Relaxed crystal structures

Ba2InO3F (I4mm), relaxed in r2SCAN+rVV10:
{"group": "I4mm", "cell": {"a": 4.178, "c": 13.629}, "sites": [["Ba", "2a", 0, 0, 0.337], ["Ba", "2a", 0, 0, 0.614], ["In", "2a", 0, 0, -0.0114], ["O", "4b", 0, 0.5, 0.9673], ["O", "2a", 0, 0, 0.1451], ["F", "2a", 0, 0, 0.8063]]}

TlBa2O3F (I4mm), relaxed in r2SCAN+rVV10:
{"group": "I4mm", "cell": {"a": 4.278, "c": 13.805}, "sites": [["Ba", "2a", 0, 0, 0.347], ["Ba", "2a", 0, 0, 0.6227], ["Tl", "2a", 0, 0, 0.0009], ["O", "4b", 0, 0.5, 0.9742], ["O", "2a", 0, 0, 0.1608], ["F", "2a", 0, 0, 0.8073]]}

Ba2TaO3N (Immm), relaxed in r2SCAN+rVV10:
{"group": "Immm", "cell": {"a": 4.066, "b": 4.109, "c": 13.437}, "sites": [["Ba", "4i", 0, 0, 0.3537], ["Ta", "2a", 0, 0, 0], ["O", "2b", 0.5, 0, 0], ["N", "2d", 0, 0.5, 0], ["O", "4i", 0, 0, 0.151]]}

Ba2CdO2F2 (I4/mmm), relaxed in r2SCAN+rVV10:
{"group": "I4/mmm", "cell": {"a": 4.392, "c": 13.264}, "sites": [["Ba", "4e", 0, 0, 0.3651], ["Cd", "2a", 0, 0, 0], ["O", "4c", 0, 0.5, 0], ["F", "4d", 0, 0.5, 0.25]]}

Ba2GaO3F (I4mm), relaxed in r2SCAN+rVV10:
{"group": "I4mm", "cell": {"a": 3.929, "c": 13.907}, "sites": [["Ba", "2a", 0, 0, 0.337], ["Ba", "2a", 0, 0, 0.6119], ["Ga", "2a", 0, 0, -0.0067], ["O", "4b", 0, 0.5, 0.9681], ["O", "2a", 0, 0, 0.1305], ["F", "2a", 0, 0, 0.8025]]}
